Relaxed point defects in Cu2Ga2TeS3 (C2)

Each is one defect in a periodic cell, named by the atoms that it adds and removes. Nearby atoms may have rearranged, and its site needn't be the most stable one. Unless it was free, the lattice is the bulk crystal's, which may come from another functional.

Ni in place of one Cu atom (Cu11Ga12NiS18Te6, charge +1, atomic moments summing to 1.8 μB), loosely relaxed in r2SCAN:
48
Lattice="3.6237 -8.2232 4.9437 3.6237 8.2232 4.9437 -4.8949 0 9.8794" pbc="T T T"
S 1.18 1.54 3.623
S 1.206 -3.967 3.678
Ni -0.362 0.012 4.324
Te 3.603 4.158 4.939
Cu 1.593 -2.713 5.598
Cu 1.601 2.703 5.574
S -0.073 -1.238 6.223
Ga 4.205 -5.202 6.834
Ga 4.25 0.223 6.898
Ga 4.248 5.706 6.896
S 2.371 -3.922 7.405
S 2.406 1.527 7.392
S 2.43 7.054 7.481
Ga 0.561 -5.26 7.898
Ga 0.572 0.244 7.952
Ga 0.554 5.728 7.956
S 4.832 -1.213 8.649
S -1.24 1.518 8.637
S -1.24 -3.994 8.653
Cu 3.191 -2.744 9.2
Cu -2.886 0.001 9.192
Cu 3.192 2.73 9.19
Te 1.194 -6.808 9.883
Te 1.172 -1.334 9.879
Te 1.18 4.143 9.875
Cu -0.84 -2.743 10.56
Cu 5.246 -0.018 10.599
Cu -0.842 2.748 10.56
S 3.625 -3.942 11.137
S -2.481 -1.227 11.119
S 3.583 1.508 11.13
Ga 1.768 0.234 11.832
Ga 1.841 -5.243 11.862
Ga 1.756 5.652 11.861
S -0.026 -3.971 12.326
S -0.068 1.544 12.353
S -0.048 6.995 12.362
Ga -1.875 -5.247 12.853
Ga -1.872 0.204 12.851
Ga -1.9 5.713 12.863
S 2.365 -1.212 13.569
Cu 0.738 -2.76 14.121
Cu 0.726 2.732 14.149
Te -1.277 -6.806 14.804
Te -1.262 -1.331 14.816
Cu 2.796 -0.011 15.51
S 1.144 -3.95 16.071
S 1.163 1.516 16.069

Ni in place of one Cu atom (Cu11Ga12NiS18Te6, charge +3, atomic moments summing to 3.4 μB), loosely relaxed in r2SCAN:
48
Lattice="3.6237 -8.2232 4.9437 3.6237 8.2232 4.9437 -4.8949 0 9.8794" pbc="T T T"
S 1.177 1.547 3.63
S 1.196 -3.962 3.691
Ni -0.359 0.013 4.32
Te 3.609 4.146 4.955
Cu 1.591 -2.708 5.61
Cu 1.596 2.709 5.586
S -0.076 -1.24 6.216
Ga 4.226 -5.21 6.834
Ga 4.249 0.227 6.906
Ga 4.247 5.71 6.898
S 2.387 -3.92 7.392
S 2.394 1.533 7.395
S 2.437 7.072 7.481
Ga 0.565 -5.254 7.894
Ga 0.564 0.241 7.941
Ga 0.561 5.734 7.942
S -1.238 -3.983 8.638
S -1.254 1.514 8.645
S 4.816 -1.22 8.655
Cu 3.181 -2.758 9.202
Cu -2.892 -0.015 9.194
Cu 3.183 2.728 9.188
Te 1.201 -6.815 9.86
Te 1.169 -1.351 9.878
Te 1.179 4.132 9.874
Cu -0.837 -2.757 10.561
Cu 5.253 -0.017 10.589
Cu -0.833 2.74 10.565
S 3.615 -3.944 11.14
S -2.465 -1.221 11.123
S 3.606 1.513 11.117
Ga 1.786 0.228 11.829
Ga 1.82 -5.255 11.85
Ga 1.739 5.666 11.857
S -0.038 -3.966 12.339
S -0.045 1.542 12.355
S -0.068 7.011 12.351
Ga -1.892 -5.255 12.858
Ga -1.87 0.219 12.86
Ga -1.898 5.703 12.877
S 2.362 -1.214 13.577
Cu 0.732 -2.75 14.127
Cu 0.733 2.74 14.156
Te -1.272 -6.823 14.806
Te -1.261 -1.331 14.822
Cu 2.798 0.003 15.497
S 1.164 -3.944 16.058
S 1.162 1.517 16.067

Ni in place of one Cu atom (Cu11Ga12NiS18Te6, atomic moments summing to 0.9 μB), loosely relaxed in r2SCAN:
48
Lattice="3.6237 -8.2232 4.9437 3.6237 8.2232 4.9437 -4.8949 0 9.8794" pbc="T T T"
S 1.205 -3.959 3.67
S 1.151 1.507 3.693
Ni -0.405 -0.067 4.259
Cu 1.582 -2.701 5.598
Cu 1.601 2.726 5.603
S -0.063 -1.184 6.182
Ga 4.223 -5.258 6.885
Ga 4.24 0.218 6.885
Ga 4.231 5.712 6.876
S 2.378 -3.945 7.387
S 2.409 1.528 7.398
S 2.4 7.028 7.422
Ga 0.564 -5.265 7.916
Ga 0.571 0.233 7.927
Ga 0.562 5.719 7.918
S -1.24 -3.983 8.635
S 4.828 -1.227 8.621
S -1.24 1.518 8.624
Cu 3.185 -2.754 9.186
Cu -2.885 -0.005 9.185
Cu 3.191 2.735 9.192
Te 1.229 -6.837 9.855
Te 1.176 -1.331 9.875
Te 1.179 4.154 9.869
Cu -0.845 -2.741 10.557
Cu 5.226 -0.013 10.568
Cu -0.841 2.744 10.552
S 3.598 -3.961 11.125
S -2.484 -1.219 11.125
S 3.579 1.514 11.129
Ga 1.813 -5.267 11.825
Ga 1.772 0.228 11.833
Ga 1.795 5.69 11.834
S -0.037 -3.976 12.327
S -0.046 6.996 12.346
S -0.068 1.534 12.35
Ga -1.885 -5.254 12.854
Ga -1.914 0.239 12.861
Ga -1.887 5.706 12.858
S 2.37 -1.223 13.562
Cu 0.738 -2.762 14.121
Cu 0.735 2.728 14.143
Te -1.277 -6.814 14.803
Te -1.268 -1.326 14.798
Te -1.278 4.152 14.809
Cu 2.807 -0.002 15.491
S 1.137 -3.965 16.073
S 1.159 1.507 16.068

Ni in place of one Cu atom (Cu11Ga12NiS18Te6, charge +2, atomic moments summing to 2.6 μB), loosely relaxed in r2SCAN:
48
Lattice="3.6237 -8.2232 4.9437 3.6237 8.2232 4.9437 -4.8949 0 9.8794" pbc="T T T"
S 1.185 1.547 3.62
S 1.192 -3.958 3.691
Ni -0.349 0.018 4.322
Te 3.6 4.149 4.95
Cu 1.593 -2.7 5.606
Cu 1.597 2.698 5.582
S -0.078 -1.236 6.215
Ga 4.22 -5.198 6.832
Ga 4.254 0.224 6.908
Ga 4.243 5.705 6.894
S 2.381 -3.918 7.395
S 2.394 1.521 7.397
S 2.434 7.061 7.485
Ga 0.568 -5.263 7.895
Ga 0.557 0.241 7.949
Ga 0.558 5.728 7.949
S -1.237 -3.993 8.638
S -1.26 1.516 8.648
S 4.821 -1.223 8.658
Cu 3.182 -2.753 9.206
Cu -2.898 -0.01 9.195
Cu 3.183 2.728 9.184
Te 1.201 -6.812 9.873
Te 1.169 -1.347 9.876
Te 1.182 4.144 9.877
Cu -0.838 -2.759 10.558
Cu 5.261 -0.021 10.594
Cu -0.835 2.746 10.562
S 3.619 -3.948 11.141
S -2.469 -1.232 11.118
S 3.603 1.509 11.113
Ga 1.786 0.229 11.831
Ga 1.827 -5.25 11.856
Ga 1.748 5.663 11.859
S -0.035 -3.969 12.337
S -0.047 1.541 12.349
S -0.062 7.001 12.356
Ga -1.867 0.211 12.848
Ga -1.892 -5.248 12.861
Ga -1.895 5.702 12.875
S 2.367 -1.214 13.577
Cu 0.729 -2.742 14.12
Cu 0.728 2.736 14.153
Te -1.276 -6.807 14.804
Te -1.267 -1.321 14.821
Cu 2.798 0.002 15.502
S 1.162 -3.94 16.055
S 1.162 1.519 16.073

Ni in place of one Cu atom (Cu23Ga24NiS36Te12, charge -1), relaxed in r2SCAN:
96
Lattice="1.1762 8.2232 9.8834 -1.1762 8.2232 -9.8834 -12.1424 5.4822 -0.008" pbc="T T T"
S -4.828 9.735 -8.625
S -10.905 12.477 -8.626
S -2.379 7.079 -7.353
S -8.469 9.75 -7.421
Ga -4.226 11.168 -6.86
Ga -10.346 13.955 -6.892
S -6.044 12.482 -6.202
S -12.188 15.144 -6.155
Ni -1.595 8.193 -5.619
Cu -7.684 10.962 -5.625
Te -3.556 9.573 -4.962
Te -9.696 12.383 -4.955
Cu -5.613 8.233 -4.284
Cu -11.716 10.971 -4.273
Cu -5.639 13.702 -4.27
Cu -11.722 16.415 -4.28
S -1.205 7.039 -3.785
S -7.271 9.734 -3.693
S -1.206 12.475 -3.688
S -7.28 15.221 -3.689
Ga -2.962 5.738 -3
Ga -9.08 8.456 -2.987
Ga -3.025 11.165 -3.023
Ga -9.089 13.924 -2.995
S -4.842 7.012 -2.485
S -10.921 9.757 -2.482
S -4.852 12.495 -2.477
S -10.917 15.228 -2.473
Ga -6.669 5.713 -1.964
Ga -0.623 8.416 -2.011
Ga -6.678 11.19 -1.965
Ga -0.612 13.917 -1.954
Ga -6.681 16.673 -1.963
Ga -0.607 2.964 -1.942
S -2.412 4.252 -1.256
S -8.487 6.991 -1.265
S -2.407 9.732 -1.275
S -8.487 12.474 -1.26
S -2.413 15.218 -1.256
S -8.489 17.96 -1.262
Cu -4.056 2.735 -0.678
Cu -10.133 5.475 -0.68
Cu -4.05 8.217 -0.689
Cu -10.131 10.955 -0.68
Cu -4.057 13.698 -0.686
Cu -10.139 16.446 -0.681
Te -6.07 4.16 -0.005
Te -12.139 6.894 0.008
Te -0.003 6.897 -0.014
Te -6.069 9.635 -0.009
Te 0.003 12.398 0.021
Te -6.07 15.124 -0.006
Cu -2.004 5.467 0.682
Cu -8.082 8.215 0.672
Cu -2.005 10.954 0.661
Cu -8.082 13.701 0.672
Cu -2.008 16.427 0.695
Cu -8.086 19.187 0.672
S -3.648 6.992 1.249
S -3.653 12.466 1.241
S -9.725 9.729 1.253
S -9.728 15.217 1.251
Ga -5.452 11.188 1.945
Ga -11.535 13.921 1.939
Ga -5.461 5.711 1.959
Ga -11.514 8.407 2.003
Ga -5.449 16.671 1.957
Ga -11.559 19.462 1.979
S -1.22 4.253 2.471
S -7.294 7.012 2.468
S -1.22 9.754 2.467
S -7.292 12.49 2.465
Ga -3.054 8.447 2.977
Ga -9.129 11.182 2.972
Ga -3.016 13.952 2.956
Ga -9.139 16.681 2.978
S -4.859 9.737 3.68
S -10.931 12.476 3.677
S -4.854 15.214 3.675
S -10.937 17.964 3.677
Cu -0.433 5.47 4.259
Cu -6.505 8.223 4.259
Cu -0.442 10.968 4.265
Cu -6.502 13.705 4.255
Te -2.445 6.897 4.936
Te -8.531 9.631 4.934
Te -2.445 12.404 4.937
Te -8.517 15.127 4.935
Cu -4.448 10.97 5.609
Cu -10.529 13.702 5.612
S -0.029 9.739 6.197
S -6.102 12.477 6.191
Ga -1.829 8.446 6.896
Ga -7.908 11.186 6.886
S -3.668 9.754 7.405
S -9.743 12.489 7.405

One interstitial H atom (Cu12Ga12HS18Te6, charge +1), loosely relaxed in r2SCAN:
49
Lattice="3.6237 -8.2232 4.9437 3.6237 8.2232 4.9437 -4.8949 0 9.8794" pbc="T T T"
S 1.173 1.337 3.439
S 1.211 -3.997 3.693
Cu -0.457 -0.078 4.281
H 1.695 2.088 4.487
Te 3.614 -1.368 4.953
Cu 1.591 -2.783 5.629
S -0.036 -1.262 6.209
Cu 1.756 3.102 6.249
Ga 4.194 -5.179 6.743
Ga 4.279 0.197 6.884
Ga 4.237 5.66 6.912
S 2.389 -3.965 7.425
S 2.408 6.979 7.405
S 2.418 1.426 7.498
Ga 0.559 -5.297 7.925
Ga 0.53 0.167 7.956
Ga 0.539 5.746 7.98
S -1.245 -4.016 8.617
S 4.83 -1.249 8.626
S -1.246 1.489 8.63
Cu 3.184 -2.745 9.188
Cu -2.879 -0.038 9.183
Cu 3.19 2.728 9.222
Te 1.203 -6.827 9.887
Te 1.16 -1.377 9.901
Te 1.172 4.139 9.881
Cu -0.842 -2.831 10.549
Cu -0.832 2.708 10.544
Cu 5.232 -0.043 10.564
S -2.48 -1.303 11.084
S 3.609 1.491 11.13
S 3.541 -3.899 11.18
Ga 1.819 0.199 11.82
Ga 1.786 5.669 11.844
Ga 1.785 -5.282 11.855
S -0.033 1.494 12.32
S -0.049 -3.986 12.361
S -0.052 6.969 12.357
Ga -1.887 -5.28 12.85
Ga -1.752 0.069 12.775
Ga -1.901 5.689 12.861
S 2.366 -1.206 13.596
Cu 0.744 -2.752 14.131
Cu 0.75 2.674 14.121
Te -1.278 -6.856 14.79
Te -1.255 4.112 14.805
Cu 2.805 -0.013 15.526
S 1.169 -3.979 16.055
S 1.156 1.499 16.064

One interstitial H atom (Cu12Ga12HS18Te6, charge -1), relaxed in r2SCAN:
49
Lattice="3.6237 -8.2232 4.9437 3.6237 8.2232 4.9437 -4.8949 0 9.8794" pbc="T T T"
S 1.204 -3.972 3.656
S 1.209 1.48 3.69
Cu -0.436 -0.029 4.268
Cu 1.688 2.787 5.549
Cu 1.676 -2.806 5.596
S 0.075 -1.246 6.167
Ga 4.226 5.665 6.819
Ga 4.261 -5.324 6.87
Ga 4.232 0.219 6.947
S 2.426 -4.013 7.407
S 2.408 1.57 7.372
S 2.41 6.977 7.42
Ga 0.608 0.234 7.886
Ga 0.575 5.668 7.914
Ga 0.601 -5.311 7.956
S -1.189 -4.009 8.632
S -1.153 1.548 8.618
S 4.737 -1.188 8.71
Cu 3.159 -2.779 9.202
Cu 3.179 2.745 9.199
Cu -2.755 0.054 9.299
Te 1.135 -6.89 9.906
Te 1.158 -1.323 9.861
Te 1.191 4.17 9.92
Cu -0.835 -2.766 10.554
Cu 5.212 -0.012 10.612
Cu -0.793 2.664 10.596
S 3.603 -3.994 11.118
S 3.588 1.518 11.142
S -2.454 -1.241 11.18
Ga 1.81 -5.292 11.813
Ga 1.807 0.193 11.833
Ga 1.918 5.711 11.866
S -0.043 -3.999 12.32
S -0.023 1.488 12.386
S 0.242 7.056 12.454
Ga -1.893 -5.273 12.86
Ga -1.87 0.192 12.91
S 2.395 -1.279 13.531
Cu 0.748 -2.841 14.116
Cu 0.684 2.801 14.15
Te -1.317 4.308 14.621
Te -1.273 -6.864 14.794
Te -1.225 -1.353 14.846
Cu 2.648 -0.125 15.577
S 1.148 -4.103 16.027
S 1.095 1.566 16.071
H 1.42 -1.283 16.164
Ga 1.696 -2.226 17.47

One interstitial H atom (Cu12Ga12HS18Te6, atomic moments summing to 0.8 μB), loosely relaxed in r2SCAN:
49
Lattice="3.6237 -8.2232 4.9437 3.6237 8.2232 4.9437 -4.8949 0 9.8794" pbc="T T T"
S 1.207 -3.965 3.657
S 1.195 1.482 3.695
Cu -0.451 -0.031 4.26
Cu 1.672 -2.819 5.616
Cu 1.672 2.774 5.56
S 0.075 -1.242 6.161
Ga 4.232 5.674 6.825
Ga 4.264 -5.301 6.894
Ga 4.223 0.233 6.916
S 2.41 -4.027 7.432
S 2.414 1.57 7.379
S 2.405 6.971 7.411
Ga 0.561 -5.319 7.937
Ga 0.609 0.235 7.887
Ga 0.57 5.658 7.893
S -1.204 -3.995 8.623
S -1.169 1.535 8.621
S 4.763 -1.193 8.664
Cu 3.175 -2.761 9.19
Cu 3.191 2.746 9.201
Cu -2.775 0.057 9.312
Te 1.102 -6.913 9.909
Te 1.179 -1.321 9.855
Te 1.189 4.161 9.897
Cu -0.821 -2.759 10.545
Cu 5.225 -0.027 10.586
Cu -0.804 2.692 10.585
S 3.588 -4.007 11.1
S 3.593 1.5 11.124
S -2.445 -1.245 11.174
Ga 1.796 -5.299 11.825
Ga 1.791 0.213 11.824
Ga 1.922 5.695 11.831
S -0.037 -3.99 12.315
S -0.041 1.497 12.379
S 0.214 7.029 12.476
Ga -1.882 -5.252 12.873
Ga -1.878 0.193 12.909
S 2.395 -1.27 13.52
Cu 0.753 -2.829 14.102
Cu 0.696 2.792 14.144
Te -1.306 4.272 14.654
Te -1.267 -6.842 14.809
Te -1.226 -1.366 14.839
Cu 2.646 -0.166 15.637
S 1.153 -4.043 16.034
S 1.114 1.574 16.069
H 1.507 -1.217 16.18
Ga 1.718 -2.282 17.544
